Relaxed structures from a DFT study of interstitial Co in HfO2 (P21/c)

They can include metastable forms and reference structures, such as a clean host or a free molecule. Learned potentials proposed many of the starting structures, and made any amorphous part.

A periodic cell (CoHf48O96, charge +3, net moment 2 μB), relaxed in HSE06:
145
Lattice="-4.2463 10.3485 -5.2284 4.2463 10.3485 5.2284 11.134 -5.1742 -5.2284" pbc="T T T"
Hf 7.791 7.558 -8.93
O 6.205 6.434 -7.971
O 6.695 3.936 -7.75
O 6.683 9.1 -7.742
O 8.522 1.704 -7.042
O 3.395 6.886 -7.033
O 8.528 6.893 -7.048
Hf 5.141 2.823 -6.774
Hf -0.012 7.966 -6.738
Hf 5.111 7.985 -6.75
Hf 7.329 0.218 -6.3
Hf 2.215 5.383 -6.304
Hf 7.353 5.393 -6.316
Hf 2.204 10.56 -6.298
Hf 7.341 10.563 -6.32
O 9.027 -0.939 -6.018
O 3.941 4.297 -6.042
O 9.081 4.313 -6.02
O -1.215 9.459 -6.027
O 3.928 9.483 -6.027
O 9.061 9.487 -6.035
O 10.88 -3.837 -5.362
O 5.777 11.699 -5.351
O 10.891 1.322 -5.332
O 5.768 1.351 -5.341
O 0.633 6.493 -5.321
O 5.783 6.51 -5.349
O 10.963 6.514 -5.306
O 0.622 11.671 -5.331
O 10.909 11.665 -5.338
O 6.266 3.852 -5.126
O 1.104 9.013 -5.108
O 6.255 9.03 -5.135
O 8.088 0.879 -4.436
O 2.96 6.04 -4.429
O 8.103 6.064 -4.43
O -2.193 11.21 -4.436
O 2.946 11.226 -4.414
O 8.083 11.238 -4.443
Hf 4.683 4.963 -4.158
Hf 4.672 10.14 -4.152
Hf 9.783 -0.233 -4.142
Hf 9.79 4.969 -4.136
Hf -0.465 10.13 -4.14
Hf 9.775 10.154 -4.146
Hf 4.609 15.293 -4.066
Hf 9.809 15.363 -4.137
Hf 11.972 2.332 -3.712
Hf 6.895 2.377 -3.709
Hf 1.777 7.538 -3.707
Hf 6.899 7.557 -3.719
Hf 11.954 7.646 -3.711
Hf 1.747 12.7 -3.683
Hf 6.905 12.731 -3.702
Hf 12.032 12.718 -3.692
O 8.632 13.838 -3.485
O 8.603 -1.709 -3.398
O 3.501 3.458 -3.416
O 8.64 3.456 -3.413
O -1.64 8.63 -3.408
O 3.493 8.636 -3.424
O 8.619 8.648 -3.415
O -1.634 13.819 -3.415
O 3.461 13.783 -3.381
O 5.325 1.258 -2.724
O 10.46 1.264 -2.733
O 0.205 6.423 -2.715
O 5.335 6.43 -2.745
O 10.433 6.456 -2.669
O 0.192 11.587 -2.707
O 5.342 11.613 -2.74
O 10.457 11.603 -2.729
O 5.314 16.768 -2.688
O 5.799 -1.255 -2.483
O 0.674 3.911 -2.495
O 5.808 3.917 -2.504
O 10.973 3.963 -2.483
O 0.682 9.088 -2.486
O 5.82 9.103 -2.54
O 10.947 9.078 -2.504
O 0.677 14.269 -2.499
O 5.792 14.259 -2.488
O 2.494 1.719 -1.816
O 7.633 1.716 -1.813
O 12.794 1.74 -1.832
O 12.792 6.743 -1.841
O 2.531 6.883 -1.83
O 7.619 6.908 -1.801
O 7.673 12.088 -1.847
O 2.515 17.223 -1.813
O 2.502 12.033 -1.743
Hf 4.261 7.94 -1.581
Hf -0.838 2.842 -1.516
Hf 4.239 2.798 -1.52
Hf 9.321 2.782 -1.529
Hf -0.903 7.965 -1.527
Hf 9.317 8.004 -1.525
Hf 4.229 13.14 -1.526
Hf -0.898 13.153 -1.536
Hf 6.525 10.579 -1.162
Hf 1.344 0.205 -1.092
Hf 1.351 5.407 -1.086
Hf 6.46 5.375 -1.096
Hf 1.325 10.508 -1.092
Hf 1.359 15.717 -1.083
O 13.274 4.383 -0.962
Hf 11.307 5.406 -0.921
O 3.046 4.296 -0.793
O 8.2 4.317 -0.791
O 3.091 9.456 -0.777
O 8.215 9.531 -0.826
O 3.051 14.633 -0.785
O 4.89 6.494 -0.12
O 4.925 11.659 -0.149
O 9.896 6.556 -0.035
O 5.484 8.967 0.035
O 5.366 3.823 0.113
O 0.243 3.852 0.104
O 10.456 3.864 0.149
O 0.254 9.011 0.134
O 10.49 9.029 0.12
O 0.224 14.206 0.11
O 5.357 14.172 0.123
O 0.17 19.358 0.078
O 7.165 5.992 0.826
O 2.107 6.113 0.79
O 12.29 6.067 0.777
O 7.18 11.206 0.792
O 2.073 16.384 0.807
Hf 4.074 10.117 0.922
O 2.107 11.14 0.962
Hf 3.805 4.956 1.072
Hf 8.92 10.147 1.096
Hf 3.793 15.309 1.092
Hf 6.063 7.519 1.525
Hf 6.06 12.741 1.53
Hf 11.119 7.583 1.581
O 7.761 8.615 1.801
O 2.588 8.78 1.841
O 2.586 13.783 1.832
O 4.433 6.445 2.504
O 4.407 11.559 2.483
Co 2.123 10.349 2.614
O 4.948 9.067 2.669
Hf 3.426 7.877 3.711

A periodic cell (CoHf48O96, charge +2, net moment 1 μB), relaxed in HSE06:
145
Lattice="-4.2463 10.3485 -5.2284 4.2463 10.3485 5.2284 11.134 -5.1742 -5.2284" pbc="T T T"
Hf 7.788 7.549 -8.933
O 6.218 6.433 -7.96
O 6.695 3.913 -7.727
O 6.702 9.091 -7.744
O 8.522 1.701 -7.051
O 3.409 6.917 -7.041
O 8.533 6.873 -7.045
Hf 5.12 2.802 -6.751
Hf -0.006 7.978 -6.758
Hf 5.13 7.986 -6.761
Hf 7.334 0.218 -6.299
Hf 2.256 5.423 -6.318
Hf 7.333 5.386 -6.316
Hf 2.21 10.566 -6.295
Hf 7.345 10.554 -6.339
O 9.059 -0.886 -6.077
O 3.948 4.312 -6.039
O 9.051 4.286 -6.023
O -1.194 9.472 -6.027
O 3.932 9.481 -6.018
O 9.076 9.472 -6.029
O 10.892 -3.842 -5.357
O 5.788 11.674 -5.359
O 5.757 1.331 -5.332
O 10.897 1.334 -5.348
O 0.635 6.496 -5.335
O 5.768 6.51 -5.347
O 10.87 6.487 -5.291
O 0.643 11.69 -5.321
O 10.899 11.676 -5.342
O 6.246 3.839 -5.11
O 1.118 9.015 -5.108
O 6.258 9.018 -5.124
O 8.082 0.869 -4.439
O 8.066 6.038 -4.418
O 2.964 6.063 -4.434
O -2.167 11.224 -4.434
O 2.955 11.235 -4.379
O 8.099 11.211 -4.445
Hf 9.805 -0.216 -4.161
Hf 4.68 10.132 -4.157
Hf 9.759 4.926 -4.138
Hf 4.682 4.964 -4.14
Hf -0.455 10.134 -4.145
Hf 9.788 10.134 -4.141
Hf 9.811 15.314 -4.139
Hf 6.96 12.723 -3.752
Hf 6.885 2.363 -3.695
Hf 12.021 2.372 -3.698
Hf 6.894 7.548 -3.705
Hf 1.792 7.559 -3.696
Hf 12.027 12.72 -3.699
Hf 1.775 12.753 -3.696
Hf 11.807 7.533 -3.56
O 8.628 -1.705 -3.424
O 8.605 3.433 -3.415
O 3.481 3.476 -3.411
O -1.636 8.631 -3.417
O 3.493 8.649 -3.405
O 8.628 8.622 -3.406
O -1.622 13.801 -3.406
O 3.527 13.819 -3.417
O 8.656 13.791 -3.432
O 5.361 11.627 -2.762
O 10.457 1.246 -2.741
O 5.313 1.259 -2.713
O 0.211 6.439 -2.728
O 5.319 6.437 -2.729
O 10.363 6.382 -2.665
O 0.249 11.598 -2.697
O 10.459 11.586 -2.723
O 5.332 16.792 -2.716
O 5.898 14.316 -2.563
O 5.804 -1.245 -2.487
O 0.632 3.926 -2.531
O 5.797 3.916 -2.496
O 10.929 3.906 -2.512
O 0.67 9.085 -2.5
O 5.802 9.112 -2.504
O 10.9 9.071 -2.465
O 0.69 14.268 -2.482
O 2.502 1.723 -1.822
O 7.632 1.706 -1.804
O 12.775 1.712 -1.822
O 2.517 6.893 -1.811
O 7.605 6.907 -1.796
O 12.734 6.879 -1.811
O 7.633 12.076 -1.822
O 2.535 17.195 -1.82
O 2.548 12.123 -1.705
Hf 4.454 13.165 -1.668
Hf -0.894 2.771 -1.531
Hf 4.227 2.801 -1.523
Hf 9.353 2.789 -1.533
Hf -0.912 7.964 -1.532
Hf 4.234 7.978 -1.529
Hf 9.301 7.975 -1.476
Hf -0.902 13.138 -1.52
Hf 1.342 0.212 -1.089
Hf 1.336 5.39 -1.083
Hf 6.45 5.384 -1.089
Hf 11.574 5.355 -1.056
Hf 1.283 10.501 -1.086
Hf 6.473 10.564 -1.087
Hf 1.298 15.769 -1.094
O 3.048 4.3 -0.793
O 8.184 4.311 -0.814
O 13.301 4.3 -0.794
O 3.035 9.488 -0.788
O 8.161 9.487 -0.783
O 3.039 14.563 -0.789
O 4.887 6.508 -0.108
O 10.011 6.512 -0.09
O 4.87 11.707 -0.134
Co 2.563 12.936 0
O 0.238 3.834 0.093
O 5.369 3.843 0.129
O 10.496 3.837 0.091
O 0.246 9.027 0.107
O 5.361 9.022 0.114
O 10.473 9.024 0.131
O 0.256 14.166 0.134
O 5.391 14.211 0.063
O 0.24 19.364 0.108
O 12.323 6.038 0.814
O 2.075 6.052 0.799
O 7.207 6.05 0.794
O 7.184 11.226 0.801
O 2.088 11.31 0.789
O 2.092 16.384 0.788
Hf 3.785 4.964 1.089
Hf 8.934 4.994 1.056
Hf 3.829 10.103 1.095
Hf 8.915 10.144 1.111
Hf 3.844 15.372 1.086
Hf 6.028 7.536 1.527
Hf 11.155 7.56 1.534
Hf 6.029 12.735 1.521
O 2.579 13.749 1.705
O 7.732 8.637 1.823
O 2.592 8.678 1.821
O 4.444 6.436 2.507
O 4.437 11.604 2.482
O 4.929 9.088 2.722
Hf 3.346 7.988 3.702

A periodic cell (CoHf48O96, charge +1, net moment 2 μB), relaxed in HSE06:
145
Lattice="-4.2463 10.3485 -5.2284 4.2463 10.3485 5.2284 11.134 -5.1742 -5.2284" pbc="T T T"
Hf 7.768 7.535 -8.925
O 6.204 6.421 -7.945
O 6.688 3.914 -7.723
O 6.685 9.086 -7.725
O 8.529 1.709 -7.049
O 3.4 6.885 -7.045
O 8.525 6.872 -7.04
Hf 5.112 2.8 -6.754
Hf -0.01 7.978 -6.753
Hf 5.112 7.974 -6.754
Hf 7.349 0.217 -6.318
Hf 2.222 5.39 -6.314
Hf 7.344 5.377 -6.32
Hf 2.216 10.564 -6.32
Hf 7.347 10.553 -6.313
O 9.091 4.296 -6.06
O 9.056 -0.882 -6.028
O 3.942 4.303 -6.019
O -1.192 9.485 -6.035
O 3.933 9.476 -6.029
O 9.056 9.463 -6.02
O 10.928 6.493 -5.372
O 10.887 -3.848 -5.337
O 5.771 1.331 -5.338
O 10.89 1.32 -5.347
O 0.649 6.506 -5.345
O 5.789 6.505 -5.319
O 0.649 11.689 -5.349
O 5.772 11.677 -5.346
O 10.89 11.676 -5.328
O 6.262 3.847 -5.1
O 1.124 9.02 -5.128
O 6.242 9.019 -5.11
O 8.086 0.871 -4.433
O 2.966 6.054 -4.428
O 8.14 6.071 -4.443
O -2.172 11.224 -4.428
O 2.959 11.233 -4.436
O 8.081 11.22 -4.427
Hf 9.961 4.954 -4.274
Hf -0.452 10.134 -4.152
Hf 9.805 -0.222 -4.146
Hf 4.675 4.964 -4.132
Hf 4.667 10.143 -4.143
Hf 9.798 10.133 -4.136
Hf 9.793 15.306 -4.142
Hf 6.887 2.343 -3.715
Hf 12.041 2.358 -3.7
Hf 1.778 7.551 -3.71
Hf 6.874 7.581 -3.693
Hf 12.045 7.555 -3.697
Hf 1.777 12.722 -3.698
Hf 6.903 12.722 -3.702
Hf 12.025 12.718 -3.703
O 8.652 3.444 -3.462
O 8.619 -1.716 -3.412
O 3.497 3.462 -3.411
O -1.628 8.623 -3.436
O 3.489 8.646 -3.414
O 8.605 8.635 -3.397
O -1.653 13.802 -3.399
O 3.489 13.824 -3.416
O 8.615 13.811 -3.411
O 5.328 1.257 -2.73
O 10.454 1.252 -2.724
O 0.207 6.428 -2.738
O 5.3 6.441 -2.689
O 10.44 6.419 -2.743
O 0.212 11.607 -2.74
O 5.329 11.61 -2.731
O 10.453 11.601 -2.721
O 5.326 16.782 -2.733
Co 8.13 5.174 -2.614
O 5.807 -1.254 -2.506
O 0.679 3.918 -2.502
O 5.82 3.928 -2.485
O 10.961 3.907 -2.539
O 0.688 9.098 -2.53
O 5.807 9.096 -2.504
O 10.932 9.091 -2.497
O 0.668 14.263 -2.487
O 5.811 14.275 -2.511
O 2.51 1.716 -1.813
O 7.656 1.713 -1.83
O 12.772 1.702 -1.813
O 2.502 6.901 -1.806
O 7.609 6.904 -1.766
O 12.764 6.886 -1.817
O 2.533 12.069 -1.828
O 7.641 12.064 -1.816
O 2.508 17.247 -1.792
Hf -0.875 7.95 -1.564
Hf -0.89 2.798 -1.524
Hf 4.215 2.793 -1.53
Hf 9.386 2.767 -1.535
Hf 4.22 7.99 -1.527
Hf 9.374 8.005 -1.513
Hf -0.897 13.148 -1.53
Hf 4.246 13.161 -1.531
Hf 1.33 0.214 -1.079
Hf 1.335 5.383 -1.091
Hf 11.586 5.383 -1.096
Hf 1.373 10.565 -1.131
Hf 6.455 10.57 -1.081
Hf 1.332 15.736 -1.076
Hf 6.3 5.393 -0.954
O 3.06 4.31 -0.794
O 8.121 4.277 -0.785
O 13.295 4.293 -0.8
O 3.075 9.501 -0.813
O 8.174 9.477 -0.794
O 3.053 14.647 -0.8
O 4.813 6.544 -0.055
O 9.998 6.501 -0.128
O 4.887 11.689 -0.112
O 0.239 3.833 0.112
O 10.471 3.843 0.091
O 5.332 3.854 0.144
O 0.313 8.978 0.056
O 5.37 9.028 0.119
O 10.49 9.016 0.111
O 0.231 14.181 0.122
O 5.374 14.196 0.109
O 0.231 19.365 0.117
O 2.052 6.02 0.814
O 12.318 6.045 0.791
O 7.169 6.051 0.833
O 2.066 11.212 0.795
O 7.204 11.23 0.8
O 2.072 16.386 0.808
Hf 3.753 4.957 1.132
Hf 8.916 4.97 1.092
Hf 3.792 10.139 1.091
Hf 8.912 10.13 1.09
Hf 3.796 15.308 1.08
Hf 11.149 7.547 1.527
Hf 6.017 12.724 1.525
Hf 6.002 7.572 1.565
O 2.624 8.621 1.806
O 7.732 8.639 1.821
O 2.617 13.806 1.814
O 4.438 6.424 2.531
O 4.447 11.604 2.502
O 4.92 9.094 2.739
Hf 3.349 7.971 3.711

A periodic cell (CoHf48O96, charge +3, net moment 2 μB), relaxed in DD-r2SCAN (22% exact exchange):
145
Lattice="-4.2408 10.328 -5.2028 4.2408 10.328 5.2028 11.0645 -5.164 -5.2028" pbc="T T T"
Hf 7.725 7.546 -8.886
O 6.145 6.421 -7.925
O 6.646 3.93 -7.716
O 6.634 9.085 -7.708
O 8.447 1.719 -6.99
O 3.342 6.894 -6.978
O 8.451 6.9 -6.995
Hf 5.097 2.814 -6.737
Hf -0.031 7.948 -6.703
Hf 5.068 7.966 -6.715
Hf 7.272 0.215 -6.269
Hf 2.184 5.369 -6.272
Hf 7.297 5.379 -6.286
Hf 2.173 10.537 -6.267
Hf 7.285 10.538 -6.288
O 8.974 -0.923 -6.002
O 3.919 4.31 -6.029
O 9.033 4.324 -6.008
O -1.211 9.462 -6.016
O 3.906 9.487 -6.016
O 9.013 9.487 -6.021
O 10.804 -3.827 -5.331
O 10.815 1.321 -5.301
O 5.718 1.35 -5.308
O 0.608 6.484 -5.29
O 5.733 6.498 -5.317
O 10.886 6.501 -5.275
O 10.834 11.644 -5.305
O 0.596 11.651 -5.3
O 5.727 11.677 -5.319
O 6.227 3.842 -5.104
O 1.09 8.994 -5.087
O 6.215 9.009 -5.114
O 8.022 0.858 -4.395
O 2.917 6.006 -4.388
O 8.034 6.03 -4.388
O -2.21 11.168 -4.396
O 2.904 11.182 -4.375
O 8.015 11.193 -4.399
Hf 9.725 -0.229 -4.119
Hf 4.649 4.955 -4.137
Hf 9.732 4.963 -4.114
Hf -0.474 10.114 -4.119
Hf 4.639 10.124 -4.132
Hf 9.718 10.136 -4.123
Hf 9.749 15.334 -4.114
Hf 4.574 15.265 -4.043
Hf 11.902 2.332 -3.692
Hf 6.85 2.376 -3.689
Hf 1.755 7.527 -3.689
Hf 6.854 7.545 -3.701
Hf 11.886 7.631 -3.696
Hf 1.726 12.679 -3.667
Hf 6.858 12.709 -3.683
Hf 11.961 12.696 -3.675
O 8.592 13.792 -3.481
O 8.565 -1.725 -3.396
O 3.488 3.428 -3.418
O 8.604 3.429 -3.412
O -1.628 8.593 -3.409
O 3.481 8.598 -3.426
O 8.583 8.608 -3.416
O 3.45 13.734 -3.385
O -1.624 13.774 -3.414
O 5.286 1.254 -2.705
O 10.395 1.262 -2.713
O 0.189 6.408 -2.696
O 5.296 6.413 -2.727
O 10.368 6.442 -2.65
O 0.177 11.563 -2.688
O 5.301 11.588 -2.722
O 10.391 11.578 -2.709
O 5.274 16.732 -2.669
O 5.767 -1.249 -2.474
O 0.669 3.903 -2.488
O 5.778 3.911 -2.497
O 10.922 3.961 -2.472
O 0.678 9.072 -2.479
O 5.79 9.088 -2.532
O 10.892 9.062 -2.494
O 0.673 14.242 -2.492
O 5.762 14.233 -2.479
O 2.459 1.736 -1.79
O 7.576 1.736 -1.783
O 12.714 1.752 -1.806
O 12.72 6.733 -1.828
O 2.499 6.889 -1.805
O 7.56 6.918 -1.77
O 7.614 12.087 -1.816
O 2.481 17.213 -1.785
O 2.472 12.028 -1.72
Hf 4.237 7.92 -1.573
Hf -0.839 2.832 -1.51
Hf 4.214 2.789 -1.512
Hf 9.273 2.775 -1.519
Hf -0.902 7.947 -1.518
Hf 9.267 7.985 -1.515
Hf -0.897 13.125 -1.527
Hf 4.205 13.111 -1.518
Hf 6.489 10.555 -1.159
Hf 1.332 0.202 -1.087
Hf 1.339 5.394 -1.082
Hf 6.424 5.361 -1.091
Hf 1.315 10.487 -1.087
Hf 1.346 15.684 -1.079
O 13.212 4.382 -0.955
Hf 11.244 5.395 -0.914
O 3.042 4.306 -0.806
O 8.175 4.335 -0.807
O 3.084 9.451 -0.789
O 8.191 9.537 -0.842
O 3.049 14.627 -0.802
O 4.86 6.485 -0.116
O 4.898 11.64 -0.146
O 9.842 6.545 -0.028
O 5.463 8.947 0.029
O 0.248 3.844 0.1
O 5.346 3.815 0.107
O 10.407 3.852 0.148
O 0.259 8.992 0.13
O 10.444 9.008 0.117
O 5.336 14.144 0.118
O 0.23 14.176 0.104
O 0.178 19.319 0.074
O 7.113 5.955 0.844
O 12.221 6.041 0.79
O 2.09 6.088 0.801
O 7.129 11.158 0.809
O 2.051 16.333 0.82
Hf 4.06 10.097 0.915
O 2.093 11.11 0.957
Hf 3.791 4.95 1.068
Hf 8.88 10.131 1.093
Hf 3.778 15.282 1.087
Hf 6.037 7.507 1.517
Hf 6.031 12.717 1.521
Hf 11.067 7.572 1.575
O 7.745 8.575 1.771
O 2.584 8.76 1.829
O 2.59 13.741 1.807
O 4.412 6.431 2.495
O 4.382 11.531 2.473
Co 2.12 10.328 2.602
O 4.937 9.051 2.652
Hf 3.418 7.861 3.697

A periodic cell (CoHf48O96, charge +2, net moment 1 μB), relaxed in DD-r2SCAN (22% exact exchange):
145
Lattice="-4.2408 10.328 -5.2028 4.2408 10.328 5.2028 11.0645 -5.164 -5.2028" pbc="T T T"
Hf 7.722 7.537 -8.89
O 6.158 6.419 -7.915
O 6.646 3.908 -7.694
O 6.653 9.075 -7.71
O 8.445 1.717 -6.998
O 3.355 6.925 -6.987
O 8.456 6.881 -6.991
Hf 5.077 2.793 -6.718
Hf -0.025 7.959 -6.725
Hf 5.086 7.966 -6.727
Hf 7.277 0.215 -6.266
Hf 2.225 5.409 -6.288
Hf 7.277 5.372 -6.285
Hf 2.18 10.541 -6.267
Hf 7.292 10.529 -6.307
O 9.008 -0.866 -6.057
O 3.927 4.324 -6.029
O 9.004 4.299 -6.01
O -1.193 9.471 -6.016
O 3.91 9.481 -6.008
O 9.033 9.474 -6.017
O 10.817 -3.833 -5.324
O 5.706 1.332 -5.3
O 10.822 1.333 -5.316
O 0.609 6.486 -5.305
O 5.718 6.499 -5.314
O 10.798 6.476 -5.261
O 0.618 11.667 -5.291
O 5.74 11.651 -5.329
O 10.825 11.652 -5.31
O 6.207 3.83 -5.09
O 1.103 8.995 -5.088
O 6.219 8.997 -5.104
O 8.015 0.847 -4.397
O 2.921 6.029 -4.394
O 7.998 6.004 -4.376
O -2.184 11.182 -4.395
O 8.032 11.163 -4.401
O 2.917 11.194 -4.348
Hf 9.745 -0.212 -4.138
Hf 9.7 4.92 -4.116
Hf 4.648 4.957 -4.12
Hf -0.465 10.116 -4.124
Hf 4.648 10.114 -4.138
Hf 9.732 10.116 -4.118
Hf 9.753 15.287 -4.117
Hf 6.839 2.362 -3.677
Hf 11.95 2.37 -3.68
Hf 1.771 7.547 -3.679
Hf 6.848 7.536 -3.687
Hf 1.754 12.726 -3.681
Hf 6.916 12.699 -3.736
Hf 11.956 12.698 -3.68
Hf 11.737 7.519 -3.537
O 8.591 -1.724 -3.424
O 3.469 3.448 -3.413
O 8.57 3.404 -3.418
O -1.625 8.595 -3.416
O 3.48 8.611 -3.407
O 8.593 8.58 -3.408
O 8.62 13.74 -3.435
O -1.61 13.753 -3.407
O 3.511 13.776 -3.418
O 10.392 1.242 -2.721
O 5.273 1.254 -2.695
O 0.195 6.425 -2.708
O 5.279 6.421 -2.711
O 0.231 11.573 -2.68
O 5.324 11.599 -2.747
O 10.393 11.562 -2.704
O 5.291 16.755 -2.699
O 10.299 6.368 -2.646
O 5.866 14.289 -2.555
O 5.774 -1.241 -2.48
O 0.63 3.919 -2.522
O 5.767 3.91 -2.489
O 10.875 3.901 -2.503
O 0.665 9.068 -2.494
O 5.773 9.095 -2.497
O 10.842 9.057 -2.454
O 0.686 14.24 -2.474
O 2.47 1.739 -1.795
O 7.575 1.725 -1.778
O 12.693 1.729 -1.793
O 2.486 6.898 -1.785
O 7.546 6.916 -1.767
O 12.655 6.88 -1.783
O 7.573 12.077 -1.794
O 2.506 17.176 -1.797
O 2.524 12.103 -1.703
Hf 4.429 13.137 -1.664
Hf -0.894 2.766 -1.52
Hf 4.203 2.792 -1.515
Hf 9.304 2.78 -1.525
Hf -0.91 7.946 -1.523
Hf 4.21 7.958 -1.522
Hf 9.25 7.957 -1.466
Hf -0.9 13.107 -1.512
Hf 1.329 0.209 -1.084
Hf 1.325 5.376 -1.078
Hf 6.413 5.369 -1.084
Hf 1.275 10.477 -1.085
Hf 6.434 10.541 -1.083
Hf 1.289 15.733 -1.088
Hf 11.513 5.341 -1.05
O 3.044 4.311 -0.807
O 8.156 4.324 -0.83
O 13.248 4.311 -0.806
O 3.029 9.485 -0.799
O 8.134 9.493 -0.8
O 3.026 14.539 -0.791
O 4.856 6.498 -0.102
O 9.957 6.503 -0.086
O 4.834 11.689 -0.13
Co 2.551 12.91 0
O 0.243 3.825 0.089
O 5.349 3.834 0.122
O 10.449 3.826 0.087
O 0.251 9.007 0.103
O 5.341 9.004 0.108
O 10.426 9.005 0.127
O 0.268 14.131 0.131
O 5.368 14.181 0.06
O 0.246 19.323 0.103
O 2.054 6.021 0.814
O 7.159 6.018 0.806
O 12.25 6.004 0.831
O 7.133 11.183 0.815
O 2.075 11.282 0.792
O 2.073 16.336 0.8
Hf 3.772 4.956 1.085
Hf 8.894 4.988 1.051
Hf 3.813 10.087 1.089
Hf 8.874 10.128 1.105
Hf 3.827 15.344 1.086
Hf 6 7.524 1.518
Hf 11.103 7.549 1.526
Hf 6.002 12.713 1.513
O 2.577 13.717 1.704
O 2.595 8.645 1.798
O 7.713 8.6 1.794
O 4.423 6.422 2.5
O 4.415 11.58 2.475
O 4.919 9.071 2.704
Hf 3.342 7.968 3.686

A periodic cell (CoHf48O96, charge +1, net moment 2 μB), relaxed in DD-r2SCAN (22% exact exchange):
145
Lattice="-4.2408 10.328 -5.2028 4.2408 10.328 5.2028 11.0645 -5.164 -5.2028" pbc="T T T"
Hf 7.703 7.524 -8.883
O 6.144 6.407 -7.902
O 6.639 3.908 -7.692
O 6.636 9.071 -7.693
O 8.452 1.726 -6.998
O 3.348 6.892 -6.993
O 8.451 6.878 -6.994
Hf 5.069 2.793 -6.721
Hf -0.028 7.96 -6.719
Hf 5.068 7.956 -6.721
Hf 7.292 0.214 -6.288
Hf 2.191 5.377 -6.283
Hf 7.289 5.366 -6.293
Hf 2.186 10.54 -6.289
Hf 7.29 10.53 -6.283
O 9.042 4.305 -6.051
O 9.008 -0.86 -6.017
O 3.92 4.315 -6.007
O -1.188 9.489 -6.025
O 3.911 9.477 -6.016
O 9.007 9.465 -6.009
O 10.811 -3.838 -5.307
O 5.72 1.331 -5.307
O 10.815 1.321 -5.316
O 0.624 6.494 -5.313
O 5.738 6.494 -5.289
O 10.857 6.485 -5.343
O 0.625 11.667 -5.318
O 5.722 11.657 -5.314
O 10.815 11.656 -5.297
O 6.224 3.839 -5.08
O 1.11 9 -5.108
O 6.203 8.999 -5.09
O 8.022 0.853 -4.396
O 2.924 6.022 -4.388
O 8.081 6.051 -4.421
O -2.19 11.18 -4.389
O 2.918 11.191 -4.396
O 8.014 11.179 -4.389
Hf 9.901 4.945 -4.257
Hf 9.747 -0.218 -4.126
Hf 4.642 4.958 -4.111
Hf -0.46 10.118 -4.132
Hf 4.635 10.126 -4.121
Hf 9.739 10.116 -4.115
Hf 9.734 15.279 -4.122
Hf 6.843 2.344 -3.697
Hf 11.97 2.356 -3.683
Hf 1.757 7.539 -3.693
Hf 11.971 7.542 -3.681
Hf 6.83 7.568 -3.677
Hf 1.756 12.701 -3.679
Hf 6.857 12.7 -3.684
Hf 11.953 12.696 -3.685
O 8.608 3.43 -3.455
O 8.581 -1.731 -3.413
O 3.488 3.435 -3.41
O -1.615 8.585 -3.439
O 3.477 8.608 -3.415
O 8.564 8.601 -3.395
O -1.639 13.754 -3.404
O 3.474 13.778 -3.41
O 8.577 13.764 -3.412
O 10.388 1.248 -2.706
O 5.29 1.255 -2.711
O 0.193 6.412 -2.72
O 5.261 6.427 -2.671
O 10.365 6.401 -2.726
O 0.197 11.583 -2.723
O 5.289 11.585 -2.711
O 10.388 11.575 -2.703
O 5.286 16.748 -2.712
Co 8.083 5.164 -2.601
O 5.778 -1.247 -2.499
O 0.674 3.912 -2.494
O 5.8 3.927 -2.476
O 10.905 3.901 -2.531
O 0.683 9.082 -2.523
O 5.778 9.08 -2.496
O 10.876 9.073 -2.49
O 0.664 14.237 -2.479
O 5.782 14.249 -2.502
O 2.479 1.737 -1.784
O 7.602 1.726 -1.807
O 12.689 1.72 -1.787
O 2.47 6.91 -1.777
O 12.678 6.893 -1.791
O 2.5 12.066 -1.798
O 7.585 12.059 -1.789
O 2.475 17.235 -1.763
O 7.558 6.899 -1.746
Hf -0.874 7.93 -1.557
Hf -0.891 2.789 -1.518
Hf 4.194 2.786 -1.521
Hf 9.336 2.76 -1.525
Hf 4.196 7.972 -1.518
Hf 9.322 7.984 -1.505
Hf -0.896 13.119 -1.523
Hf 4.222 13.132 -1.521
Hf 1.32 0.211 -1.075
Hf 1.324 5.369 -1.086
Hf 11.524 5.37 -1.091
Hf 1.363 10.541 -1.127
Hf 6.419 10.546 -1.076
Hf 1.321 15.702 -1.07
Hf 6.265 5.383 -0.945
O 3.059 4.325 -0.81
O 8.085 4.277 -0.781
O 13.242 4.306 -0.814
O 3.074 9.505 -0.828
O 8.144 9.475 -0.806
O 3.05 14.64 -0.813
O 9.942 6.489 -0.121
O 4.857 11.668 -0.104
O 4.785 6.533 -0.049
O 0.244 3.824 0.105
O 5.309 3.843 0.141
O 10.427 3.834 0.087
O 0.316 8.959 0.05
O 5.351 9.007 0.115
O 10.445 8.997 0.106
O 0.235 14.152 0.116
O 5.355 14.166 0.105
O 0.237 19.325 0.111
O 2.028 5.987 0.829
O 7.124 6.023 0.849
O 12.246 6.013 0.805
O 2.042 11.166 0.811
O 7.158 11.188 0.815
O 2.049 16.331 0.823
Hf 3.739 4.951 1.128
Hf 8.876 4.962 1.091
Hf 3.778 10.123 1.087
Hf 8.874 10.115 1.086
Hf 3.782 15.281 1.076
Hf 11.097 7.535 1.519
Hf 5.992 12.703 1.519
Hf 5.976 7.562 1.558
O 2.631 8.582 1.778
O 7.713 8.602 1.796
O 2.623 13.755 1.785
O 4.418 6.41 2.524
O 4.427 11.58 2.495
O 4.908 9.08 2.721
Hf 3.344 7.953 3.694
